Relaxed surfaces of Tb3B4Mg2Na2 (P-3m1)

Miller indices refer to the conventional cell with roughly a = 3.3 Å, c = 22.5 Å. A slab's termination, or an adsorbate's site, needn't be the most stable one. Unless it was free, the lattice is the bulk crystal's, which may come from another functional.

A (0001) slab (4 B, 2 Mg, 2 Na and 3 Tb atoms), relaxed in r2SCAN+rVV10:
11
Lattice="3.3076 0 0 -1.6538 2.8645 0 0 0 34.7378" pbc="T T F"
Na 0 1.91 7.727
Mg 1.654 0.955 10.607
Tb 0 0 13.555
B 1.654 0.955 15.404
B 0 1.91 15.413
Tb 0 0 17.369
B 1.654 0.955 19.325
B 0 1.91 19.334
Tb 0 0 21.183
Mg 0 1.91 24.131
Na 1.654 0.955 27.011

A (01-13) slab (16 B, 8 Mg, 8 Na and 12 Tb atoms), relaxed in r2SCAN+rVV10 with the first 14 atoms held:
44
Lattice="3.3076 0 0 -1.6538 24.1456 0 0 0 26.0535" pbc="T T F"
B 1.654 20.951 11.495
Tb 0 23.126 11.688
B 0 1.155 11.882
Na 0 9.725 12.705
B 1.654 1.489 12.777
Mg 1.654 6.668 12.848
Tb 0 3.559 13.01
Tb 0 19.567 13.044
Mg 1.654 16.458 13.206
Na 0 13.401 13.348
B 1.654 21.637 13.277
B 0 21.971 14.172
Tb 0 0 14.365
B 1.654 2.175 14.559
Na 0 13.375 6.801
Tb 0 18.577 6.869
Mg 1.654 15.891 8.116
B 1.654 19.773 8.158
B 0 20.053 8.936
Tb 1.654 22.227 8.851
B 1.654 0.01 9.487
Na 1.654 8.533 9.655
Na 1.654 12.397 10.022
B 0 0.397 10.152
Tb 1.654 2.437 10.214
Tb 1.654 18.512 10.276
Mg 0 5.572 10.354
B 0 20.65 10.62
Mg 0 15.463 10.727
Mg 0 7.663 15.326
B 0 2.476 15.434
Mg 0 17.555 15.699
Tb 1.654 4.614 15.778
Tb 1.654 20.689 15.839
B 0 22.729 15.901
Na 1.654 10.729 16.031
Na 1.654 14.593 16.399
B 1.654 23.116 16.567
B 0 3.073 17.117
Tb 1.654 0.899 17.203
B 1.654 3.353 17.895
Mg 1.654 7.235 17.938
Tb 0 4.549 19.185
Na 0 9.751 19.253

A (10-14) slab (20 B, 10 Mg, 10 Na and 15 Tb atoms), relaxed in r2SCAN+rVV10 with the first 19 atoms held:
55
Lattice="3.3076 0 0 0 25.307 0 0 0 27.9781" pbc="T T F"
B 1.654 18.801 12.249
Tb 0 16.723 12.265
Na 1.654 6.469 12.412
Mg 0 13.217 12.626
Mg 1.654 3.012 12.798
Na 0 9.76 13.012
B 0 22.735 13.175
Tb 1.654 24.812 13.159
B 1.654 17.943 13.955
Tb 0 20.119 13.989
B 1.654 22.296 14.024
Tb 1.654 15.427 14.819
B 0 17.504 14.803
Na 0 5.172 14.966
Mg 1.654 11.92 15.18
Mg 0 1.715 15.352
Na 1.654 8.463 15.566
B 1.654 21.438 15.729
Tb 0 23.515 15.713
Tb 1.654 1.402 7.374
Na 0 15.179 7.396
Mg 1.654 4.758 7.68
B 0 25.205 8.326
Tb 0 22.654 8.755
B 1.654 24.805 9.052
B 1.654 20.645 9.207
Na 0 7.556 9.307
Tb 1.654 18.145 9.622
B 0 20.186 9.805
Na 1.654 11.277 10.028
Mg 0 4.137 10.218
Mg 1.654 14.612 10.229
Tb 0 0.835 10.6
B 1.654 23.999 10.65
B 0 19.208 11.426
Tb 1.654 21.465 11.505
B 0 23.58 11.476
B 0 16.659 16.502
Tb 1.654 18.774 16.473
B 0 21.031 16.552
B 1.654 16.24 17.328
Tb 0 14.097 17.378
Mg 1.654 0.319 17.749
Mg 0 10.795 17.76
Na 1.654 3.654 17.95
B 0 20.053 18.173
Tb 1.654 22.094 18.356
Na 0 7.376 18.671
B 1.654 19.594 18.772
B 1.654 15.434 18.926
Tb 0 17.585 19.223
B 0 15.034 19.652
Mg 1.654 10.173 20.298
Tb 1.654 13.53 20.604
Na 0 25.06 20.582

A (11-26) slab (28 B, 14 Mg, 14 Na and 21 Tb atoms), relaxed in r2SCAN+rVV10 with the first 27 atoms held:
77
Lattice="5.7289 0 0 0 24.65 0 0 0 26.2002" pbc="T T F"
Mg 1.91 3.536 11.284
Tb 2.864 0.158 11.606
Tb 2.864 16.503 11.567
Tb 0 20.656 11.586
Mg 3.819 13.126 11.888
Na 4.774 9.798 12.232
B 0.955 18.192 12.31
B 4.774 18.199 12.312
B 3.819 22.447 12.374
B 1.91 22.453 12.377
Na 3.819 6.197 12.455
Mg 4.774 2.87 12.798
Tb 0 15.838 13.081
Tb 2.864 19.99 13.1
Tb 0 24.142 13.119
Mg 0.955 12.46 13.402
Na 1.91 9.133 13.746
B 1.91 17.533 13.826
B 3.819 17.527 13.824
B 0.955 21.781 13.888
B 4.774 21.787 13.891
Na 0.955 5.531 13.969
Mg 1.91 2.204 14.312
Tb 2.864 15.172 14.595
Tb 0 19.324 14.614
Tb 2.864 23.476 14.633
Mg 3.819 11.794 14.916
Na 0.715 14.689 7.184
Tb 2.882 0.842 7.889
B 0.796 24.179 8.2
B 4.947 24.161 8.217
Mg 1.454 3.991 8.414
Tb 2.907 18.36 8.439
Tb 0.016 21.78 8.434
Na 3.771 7.086 8.482
Na 4.645 11.54 8.632
Mg 3.58 14.694 8.989
B 1.935 23.724 9.434
B 3.807 23.715 9.436
B 0.893 19.533 9.499
B 4.868 19.536 9.5
Mg 4.358 3.953 9.654
Tb 0.016 17.17 9.994
Tb 0.017 0.938 10.08
Tb 2.871 21.321 10.074
Na 1.858 10.52 10.358
Mg 0.86 13.801 10.441
Na 0.943 6.793 10.493
B 1.905 18.843 10.828
B 3.84 18.837 10.832
B 0.954 23.083 10.857
B 4.782 23.09 10.86
B 0.947 16.89 15.34
B 4.775 16.897 15.344
B 1.889 21.142 15.368
B 3.824 21.136 15.372
Na 4.786 8.537 15.708
Mg 4.869 1.529 15.759
Na 3.871 4.81 15.842
Tb 5.712 14.391 16.12
Tb 2.858 18.659 16.126
Tb 5.713 22.81 16.206
Mg 1.37 11.376 16.546
B 0.861 20.444 16.7
B 4.836 20.447 16.701
B 1.922 16.265 16.764
B 3.794 16.256 16.766
Mg 2.149 0.636 17.211
Na 1.084 3.79 17.568
Na 1.958 8.244 17.718
Mg 4.275 11.339 17.786
Tb 5.713 18.199 17.767
Tb 2.822 21.62 17.761
B 0.782 15.819 17.983
B 4.933 15.8 18
Tb 2.847 14.488 18.311
Na 5.014 0.641 19.016

A (12-33) slab (40 B, 20 Mg, 20 Na and 30 Tb atoms), relaxed in r2SCAN+rVV10 with the first 36 atoms held:
110
Lattice="8.7511 0 0 -0.6251 22.7972 0 0 0 26.0825" pbc="T T F"
Tb 5.626 0.154 11.434
B 3.125 20.956 11.356
B 7.501 2.149 11.511
Na 6.251 9.992 11.841
B 0.625 2.194 11.869
Mg 4.376 7.062 11.898
Tb 2.5 4.078 11.963
Mg 3.125 16.198 12.041
Tb 5.001 19.182 11.976
Na 1.25 13.268 12.098
B 6.876 21.066 12.07
B 0 21.111 12.428
Tb 2.5 0.309 12.505
B 4.376 2.304 12.583
B 6.251 2.348 12.941
Na 3.125 10.146 12.913
Tb 8.126 4.233 13.034
Mg 1.25 7.217 12.97
Tb 1.875 19.336 13.048
Mg 0 16.352 13.113
B 3.75 21.22 13.141
Na 6.876 13.423 13.17
B 5.626 21.265 13.5
Tb 8.126 0.463 13.577
B 1.25 2.458 13.655
B 3.125 2.502 14.013
Mg 6.876 7.371 14.041
Na 0 10.3 13.984
Tb 5.001 4.387 14.106
Tb 7.501 19.49 14.12
Na 3.75 13.577 14.242
Mg 5.626 16.506 14.185
B 0.625 21.375 14.213
Tb 5.001 0.617 14.649
B 2.5 21.419 14.571
B 6.876 2.612 14.726
Na 5.877 16.525 5.73
Na 1.957 16.616 6.959
Tb -0.136 19.859 7.078
Na 8.244 7.33 7.784
Tb 5.531 19.14 8.246
B 1.942 20.53 8.176
Tb 5.654 22.578 8.16
Mg 7.634 16.719 8.318
B 3.551 20.678 8.416
Tb 3.176 3.302 8.548
B 8.202 1.736 8.779
B 1.039 1.872 8.905
Mg 5.086 6.387 8.865
Mg 4.431 16.099 9.03
B 7.476 20.652 9.033
Na 4.127 9.492 9.13
Na 7.458 13.312 9.243
Tb 2.409 22.771 9.177
B 0.616 20.672 9.336
B 5.018 1.727 9.517
B 6.819 1.855 9.753
Tb -0.064 3.924 9.804
Mg 2.108 6.588 9.785
Tb 2.523 18.793 9.825
B 4.387 20.821 9.972
Mg 0.945 15.785 10.153
B 6.234 20.858 10.285
Na 0.725 9.781 10.358
Tb -0.611 22.745 10.395
B 1.863 2.042 10.49
Na 4.133 13.119 10.493
B 3.76 2.034 10.814
Tb 5.6 3.885 10.836
Tb 8.083 18.979 10.786
Mg 7.506 6.926 10.983
B 1.253 20.914 11.013
Mg 6.414 16.024 11.184
Mg 3.588 7.544 14.898
B -0.002 2.655 15.07
Mg 2.495 16.642 15.099
Tb 4.402 19.683 15.246
Tb 1.919 4.589 15.297
B 6.241 21.535 15.268
Na 5.868 10.449 15.589
B 8.139 21.526 15.593
Tb 1.861 0.823 15.687
Na 0.525 13.788 15.725
B 3.767 2.71 15.798
Mg 0.305 7.783 15.929
B 5.614 2.747 16.111
Tb 7.478 4.776 16.258
Mg 7.893 16.981 16.297
Tb 1.315 19.644 16.278
B 3.182 21.713 16.33
B 4.983 21.842 16.566
B 0.634 2.896 16.747
Na 2.544 10.256 16.84
Tb 7.592 0.798 16.906
B 2.525 2.916 17.049
Na 5.874 14.076 16.953
Mg 5.571 7.47 17.053
Mg 4.915 17.182 17.217
B 0.211 21.696 17.178
B 1.8 21.832 17.304
Tb 6.825 20.267 17.535
B 6.45 2.891 17.667
Tb 4.47 4.428 17.836
Mg 2.367 6.849 17.765
Tb 4.347 0.991 17.923
B 8.059 3.038 17.907
Na 1.758 16.238 18.299
Tb 1.386 3.71 19.004
Na 8.044 6.953 19.124
Na 4.124 7.044 20.352

A (11-28) slab (32 B, 16 Mg, 16 Na and 24 Tb atoms), relaxed in r2SCAN+rVV10 with the first 34 atoms held:
88
Lattice="5.7289 0 0 0 26.1573 0 0 0 26.5978" pbc="T T F"
Tb 2.864 20.302 11.159
B 1.91 17.778 11.596
B 3.819 17.771 11.592
Mg 4.774 1.659 11.731
Tb 0 24.424 11.659
Na 3.819 5.004 11.775
Na 4.774 8.606 11.97
Mg 3.819 11.951 12.014
Tb 2.864 15.343 12.086
B 0.955 21.99 12.149
B 4.774 21.996 12.152
Tb 0 19.465 12.586
B 0.955 16.935 13.019
B 4.774 16.941 13.023
Tb 2.864 23.587 13.085
Mg 1.91 0.822 13.157
Na 0.955 4.167 13.201
Na 1.91 7.77 13.397
Mg 0.955 11.115 13.441
Tb 0 14.507 13.512
B 1.91 21.159 13.579
B 3.819 21.153 13.575
Tb 2.864 18.629 14.012
B 1.91 16.105 14.449
B 3.819 16.098 14.446
Tb 0 22.751 14.512
Na 3.819 3.331 14.628
Mg 4.774 26.143 14.584
Na 4.774 6.933 14.823
Mg 3.819 10.278 14.867
Tb 2.864 13.67 14.939
B 0.955 20.317 15.002
B 4.774 20.323 15.005
Tb 0 17.792 15.439
Na 1.857 11.864 7.091
Mg 0.454 14.794 7.827
Tb 0.03 18.458 7.76
Tb 0.003 25.624 8.134
Tb 2.873 21.827 8.17
B 2.077 24.228 8.232
B 3.654 24.238 8.224
Na 3.903 6.969 8.356
Na 4.736 10.609 8.775
Mg 4.358 2.806 9.014
B 3.747 19.447 8.952
B 1.999 19.456 8.956
Tb 2.864 17.035 9.163
Mg 3.634 13.675 9.269
B 0.938 23.616 9.378
B 4.797 23.624 9.38
Tb 0.002 21.163 9.732
Na 0.97 5.55 9.783
Mg 1.551 2.291 10.207
B 0.971 18.61 10.194
B 4.764 18.612 10.191
Na 1.86 9.514 10.251
Tb 2.876 25.385 10.272
Mg 0.892 12.841 10.548
Tb 5.723 16.223 10.616
B 1.914 22.811 10.722
B 3.816 22.805 10.719
B 0.95 15.283 15.876
B 4.777 15.289 15.879
Tb 2.87 21.872 15.982
Mg 1.973 25.253 16.05
Na 1.004 2.423 16.347
Tb 5.718 12.709 16.326
Mg 1.313 9.646 16.391
B 1.893 19.484 16.404
B 3.829 19.482 16.407
Na 1.894 6.387 16.815
Tb 2.862 16.932 16.865
B 1.927 14.478 17.22
B 3.797 14.471 17.218
Mg 4.96 24.419 17.329
Tb 0.001 21.059 17.435
Mg 4.235 9.131 17.583
B 0.865 18.639 17.642
B 4.847 18.647 17.646
Na 3.858 1.328 17.822
Na 4.69 4.968 18.242
B 0.787 13.866 18.366
B 4.939 13.857 18.374
Tb 5.721 16.267 18.428
Tb 2.861 12.47 18.464
Tb 2.834 19.636 18.838
Mg 2.41 23.301 18.771
Na 1.008 0.073 19.507

A (11-27) slab (28 B, 14 Mg, 14 Na and 21 Tb atoms), relaxed in r2SCAN+rVV10 with the first 29 atoms held:
77
Lattice="5.7289 0 0 2.8645 25.361 0 0 0 25.3653" pbc="T T F"
Tb 2.864 18.953 10.944
Mg 3.819 15.562 11.063
Na 3.819 8.612 11.215
Na 4.774 12.22 11.207
Tb 5.729 23.096 11.211
Mg 4.774 5.27 11.359
Tb 5.729 1.879 11.478
B 4.774 20.6 11.79
B 6.684 20.594 11.786
B 3.819 24.837 12.104
B 7.639 24.843 12.108
Tb 5.729 18.198 12.416
Mg 6.684 14.807 12.535
Na 0.955 7.857 12.686
Na 1.91 11.465 12.679
Tb 2.864 22.341 12.683
Mg 1.91 4.515 12.831
Tb 2.864 1.124 12.95
B 3.819 19.839 13.258
B 7.639 19.846 13.261
B 4.774 24.088 13.579
B 6.684 24.082 13.576
Tb 2.864 17.443 13.887
Mg 3.819 14.052 14.006
Na 3.819 7.102 14.158
Na 4.774 10.71 14.15
Tb 5.729 21.586 14.154
Mg 4.774 3.76 14.302
Tb 5.729 0.369 14.421
Na 4.646 14.281 7.735
Na 3.951 10.455 7.827
Tb 5.732 2.867 7.894
Tb 2.901 21.024 7.946
B 2.077 1.473 8.064
B 3.653 1.485 8.053
Tb 5.737 24.438 8.148
Mg 3.417 17.351 8.273
Mg 4.352 6.209 8.594
B 4.865 22.11 9.061
B 6.614 22.103 9.059
B 0.938 0.934 9.247
B 4.796 0.942 9.248
Na 6.724 8.983 9.175
Na 1.8 13.081 9.394
Tb 5.738 19.713 9.406
Mg 6.543 16.342 9.686
Tb 2.867 23.862 9.746
Mg 1.543 5.786 9.794
Tb 2.877 2.754 10.033
B 7.63 21.331 10.347
B 3.838 21.329 10.351
B 1.916 0.21 10.633
B 3.814 0.204 10.629
B 4.779 19.117 14.736
B 6.677 19.112 14.732
B 3.828 23.352 15.018
B 7.62 23.354 15.014
Tb 5.716 16.568 15.333
Mg 7.05 13.535 15.571
Tb 2.862 20.821 15.619
Mg 2.05 2.98 15.679
Na 1.065 6.241 15.971
Tb 5.72 24.97 15.959
B 3.798 18.38 16.117
B 7.656 18.388 16.119
Na 1.869 10.339 16.19
B 4.844 22.58 16.306
B 6.593 22.573 16.304
Mg 4.241 13.112 16.771
Mg 5.177 1.97 17.092
Tb 5.721 20.245 17.217
B 4.94 17.836 17.313
B 6.516 17.849 17.302
Tb 2.828 23.659 17.419
Na 4.643 8.866 17.538
Tb 2.862 16.455 17.472
Na 3.948 5.041 17.631

A (11-25) slab (28 B, 14 Mg, 14 Na and 21 Tb atoms), relaxed in r2SCAN+rVV10 with the first 30 atoms held:
77
Lattice="5.7289 0 0 2.8645 24.032 0 0 0 26.025" pbc="T T F"
Na 3.819 9.088 11.02
Tb 5.729 18.749 11.038
B 1.91 0.706 11.471
B 3.819 0.699 11.469
Mg 4.774 5.789 11.573
Mg 6.684 15.398 11.571
B 3.819 20.481 11.673
B 7.639 20.488 11.675
Tb 5.729 2.438 12.106
Na 1.91 12.099 12.124
Tb 5.729 22.325 12.348
Na 6.684 8.519 12.573
Tb 2.864 18.18 12.591
B 0.955 0.13 13.022
B 4.774 0.137 13.024
Mg 1.91 5.22 13.126
Mg 3.819 14.829 13.124
B 4.774 19.919 13.228
B 6.684 19.912 13.226
Tb 2.864 1.869 13.659
Na 4.774 11.53 13.677
Tb 2.864 21.756 13.901
Na 3.819 7.95 14.126
Tb 5.729 17.611 14.144
B 4.774 23.6 14.577
B 6.684 23.593 14.574
Mg 4.774 4.651 14.678
Mg 6.684 14.26 14.677
B 3.819 19.343 14.778
B 7.639 19.35 14.781
Na 3.94 10.187 7.366
Tb 2.871 23.965 7.672
Tb 5.769 20.434 7.833
Na 1.784 13.545 8.359
Tb 5.728 3.298 8.547
B 2.026 1.653 8.554
B 3.71 1.653 8.552
Mg 6.33 16.781 8.613
Mg 4.437 6.708 8.748
B 3.737 21.675 8.806
B 7.744 21.682 8.811
Na 6.768 9.359 9.047
Tb 5.735 23.396 9.251
Tb 2.873 19.329 9.424
B 0.939 1.245 9.926
B 4.798 1.249 9.927
Mg 1.645 6.191 10.042
Mg 3.661 15.995 10.085
Na 4.72 12.758 10.19
B 4.756 21.032 10.164
B 6.715 21.033 10.17
Tb 2.873 3.044 10.499
Tb 2.87 22.931 10.866
Tb 5.735 1.327 15.223
Tb 5.728 21.132 15.472
Na 1.825 10.943 15.58
Tb 2.857 16.847 15.629
Na 0.98 7.29 16.024
Mg 2.066 4.119 16.135
B 3.8 23.068 16.083
B 7.648 23.072 16.08
B 4.796 18.747 16.238
B 6.662 18.738 16.236
Mg 4.197 13.881 16.269
Tb 2.863 0.862 16.762
Tb 2.857 20.683 17.188
B 3.652 18.303 17.445
B 4.887 22.617 17.421
B 6.548 22.612 17.432
B 7.809 18.291 17.455
Mg 5.177 3.344 17.621
Na 4.639 10.929 17.599
Mg 7.116 13.658 17.553
Tb 5.728 16.993 17.808
Na 3.961 6.534 17.902
Tb 8.557 23.85 18.378
Na 1.692 9.388 18.985

A (11-25) slab (28 B, 14 Mg, 14 Na and 21 Tb atoms), relaxed in r2SCAN+rVV10 with the first 27 atoms held:
77
Lattice="5.7289 0 0 2.8645 24.032 0 0 0 27.3179" pbc="T T F"
Tb 5.729 0.162 11.864
Na 1.91 9.823 11.881
Tb 5.729 20.049 12.106
Na 0.955 6.243 12.331
Tb 2.864 15.904 12.348
B 3.819 21.886 12.779
B 7.639 21.892 12.782
Mg 1.91 2.944 12.883
Mg 3.819 12.553 12.882
B 4.774 17.643 12.986
B 6.684 17.636 12.983
Na 4.774 9.254 13.434
Tb 5.729 23.625 13.417
Tb 2.864 19.48 13.659
Na 3.819 5.674 13.884
Tb 5.729 15.334 13.901
B 4.774 21.323 14.335
B 6.684 21.317 14.332
Mg 4.774 2.375 14.436
Mg 6.684 11.984 14.435
B 3.819 17.067 14.536
B 7.639 17.074 14.539
Na 1.91 8.685 14.987
Tb 2.864 23.056 14.969
Tb 5.729 18.911 15.212
Na 0.955 5.105 15.436
Tb 2.864 14.765 15.454
Tb 5.763 17.973 7.609
Na 1.82 11.396 8.147
Mg 6.227 14.48 8.36
B 3.711 19.188 8.575
B 7.771 19.195 8.568
Na 1.193 7.564 8.706
Tb 5.735 21.204 8.882
Tb 2.87 16.91 9.239
Tb 2.852 0.511 9.895
Mg 3.658 13.654 9.902
B 4.803 18.761 9.917
B 6.669 18.757 9.921
B 3.694 22.906 9.89
B 7.756 22.905 9.892
Na 4.698 10.402 9.957
Mg 1.608 3.905 10.058
Na 3.978 6.468 10.306
Tb 2.868 20.581 10.569
Tb 5.723 16.456 10.771
B 4.797 22.436 11.227
B 6.659 22.432 11.225
Mg 6.631 13.101 11.329
Mg 4.555 3.337 11.37
B 3.819 18.177 11.457
B 7.64 18.183 11.458
Mg 4.038 11.591 15.948
B 3.818 20.777 15.86
B 7.639 20.782 15.861
Mg 1.962 1.827 15.989
B 4.799 16.527 16.093
B 6.66 16.524 16.091
Tb 5.735 22.503 16.547
Tb 2.861 18.378 16.749
Na 4.616 8.46 17.012
Mg 6.986 11.022 17.26
Mg 4.935 1.274 17.416
Na 3.895 4.525 17.361
Tb 5.741 14.416 17.423
B 2.035 16.053 17.428
B 3.702 16.054 17.426
B 4.789 20.202 17.397
B 6.655 20.199 17.401
Tb 2.859 22.049 18.079
Tb 5.723 17.756 18.436
Na 1.672 7.364 18.612
B 7.747 19.771 18.743
B 3.686 19.764 18.75
Mg 2.367 0.447 18.958
Na 1.045 3.532 19.171
Tb 5.695 20.987 19.709

A (11-26) slab (28 B, 14 Mg, 14 Na and 21 Tb atoms), relaxed in r2SCAN+rVV10 with the first 27 atoms held:
77
Lattice="5.7289 0 0 0 24.65 0 0 0 25.9158" pbc="T T F"
Mg 4.774 5.533 11.142
Tb 0 18.501 11.425
Tb 2.864 22.653 11.444
Tb 0 2.155 11.463
Mg 0.955 15.123 11.746
Na 1.91 11.796 12.089
B 1.91 20.196 12.17
B 3.819 20.19 12.167
B 0.955 24.444 12.232
B 4.774 24.45 12.234
Na 0.955 8.194 12.312
Mg 1.91 4.867 12.656
Tb 2.864 17.835 12.939
Tb 2.864 1.489 12.977
Tb 0 21.987 12.958
Mg 3.819 14.457 13.26
Na 4.774 11.13 13.603
B 0.955 19.524 13.681
B 4.774 19.53 13.684
B 1.91 23.785 13.748
B 3.819 23.778 13.746
Na 3.819 7.529 13.826
Mg 4.774 4.201 14.17
Tb 0 0.824 14.491
Tb 0 17.169 14.453
Tb 2.864 21.321 14.472
Mg 0.955 13.791 14.774
Na 4.072 10.862 7.182
Tb 0.015 2.879 7.781
B 2.084 1.528 8.077
B 3.66 1.543 8.06
Na 1.109 8.809 8.142
Mg 4.311 6.115 8.274
Tb 0.037 20.382 8.312
Tb 2.877 23.795 8.302
Na 1.717 13.491 8.455
Mg 0.583 16.69 8.88
B 0.941 1.066 9.291
B 4.802 1.075 9.29
B 2.001 21.535 9.358
B 3.751 21.528 9.357
Mg 1.504 5.914 9.558
Tb 2.87 19.167 9.845
Tb 0.004 23.324 9.937
Tb 2.886 2.93 9.953
Na 3.922 8.847 10.323
Na 4.714 12.637 10.281
Mg 3.649 15.821 10.295
B 1.917 0.437 10.718
B 3.818 0.431 10.715
B 0.974 20.835 10.693
B 4.766 20.837 10.689
B 1.911 18.894 15.201
B 3.812 18.888 15.198
B 0.963 23.137 15.227
B 4.755 23.139 15.222
Mg 2.08 3.503 15.621
Na 1.015 6.687 15.635
Na 1.807 10.477 15.593
Tb 2.843 16.394 15.962
Tb 5.725 20.65 15.979
Tb 2.859 0.158 16.071
Mg 4.225 13.41 16.358
B 0.926 18.249 16.626
B 4.788 18.258 16.625
B 1.978 22.446 16.559
B 3.728 22.439 16.558
Mg 5.146 2.635 17.036
Na 4.012 5.833 17.46
Mg 1.418 13.209 17.642
Tb 2.852 20.18 17.614
Tb 5.692 23.592 17.603
Na 4.619 10.516 17.774
B 3.645 17.796 17.839
B 2.069 17.781 17.856
Tb 5.714 16.445 18.135
Na 1.657 8.462 18.734

A (11-24) slab (28 B, 14 Mg, 14 Na and 21 Tb atoms), relaxed in r2SCAN+rVV10 with the first 31 atoms held:
77
Lattice="5.7289 0 0 0 23.5143 0 0 0 27.8785" pbc="T T F"
Tb 2.864 16.603 11.698
B 1.91 22.607 11.734
B 3.819 22.6 11.732
B 0.955 18.373 12.217
B 4.774 18.38 12.219
Tb 0 0.863 12.253
Na 0.955 6.962 12.318
Mg 3.819 13.294 12.451
Tb 2.864 20.258 12.769
Mg 1.91 3.706 13.087
Na 4.774 10.039 13.22
Tb 0 16.137 13.285
B 0.955 22.135 13.319
B 4.774 22.142 13.321
Tb 2.864 0.398 13.84
B 1.91 17.915 13.806
B 3.819 17.908 13.804
Na 3.819 6.496 13.905
Mg 0.955 12.829 14.038
Tb 0 19.792 14.356
Mg 4.774 3.241 14.674
Na 1.91 9.574 14.807
Tb 2.864 15.672 14.872
B 1.91 21.677 14.908
B 3.819 21.67 14.906
B 0.955 17.443 15.391
B 4.774 17.449 15.393
Tb 0 23.447 15.427
Na 0.955 6.031 15.492
Mg 3.819 12.364 15.625
Tb 2.864 19.327 15.943
Na 2.088 11.711 7.576
Mg 0.625 14.651 7.948
Tb 2.877 17.812 8.385
Na 1.121 7.975 8.525
Mg 3.49 14.461 9.231
B 0.836 19.176 9.291
B 4.905 19.178 9.294
Na 4.833 11.243 9.547
Tb 2.866 21.2 9.463
Tb 5.726 16.955 10.14
Mg 1.614 4.498 10.204
Tb 2.853 1.084 10.261
Na 3.94 7.131 10.291
B 0.831 22.975 10.357
B 4.891 22.974 10.358
B 1.937 18.843 10.648
B 3.797 18.839 10.649
Mg 0.92 13.707 10.986
Tb 0.001 20.702 11.192
Na 1.954 10.469 11.267
Mg 4.555 4.021 11.545
Mg 1.962 2.785 16.254
Tb 0.009 15.132 16.406
B 0.951 21.222 16.47
B 4.776 21.228 16.47
Na 4.639 9.25 16.775
B 1.936 16.994 16.964
B 3.801 16.99 16.959
Tb 2.87 22.985 17.044
Mg 1.078 11.969 17.054
Na 3.868 5.538 17.445
Tb 5.727 18.869 17.515
Mg 4.941 2.318 17.731
B 1.922 20.741 18.041
B 3.794 20.739 18.044
Tb 2.878 14.934 18.334
B 0.838 16.565 18.303
B 4.905 16.565 18.297
Na 1.721 8.62 18.583
Tb 5.723 22.618 18.606
Tb 2.863 18.353 19.221
Mg 2.348 1.614 19.308
Na 1.028 4.734 19.307
B 0.823 20.377 19.42
B 4.879 20.383 19.413
Tb 2.83 21.653 20.3
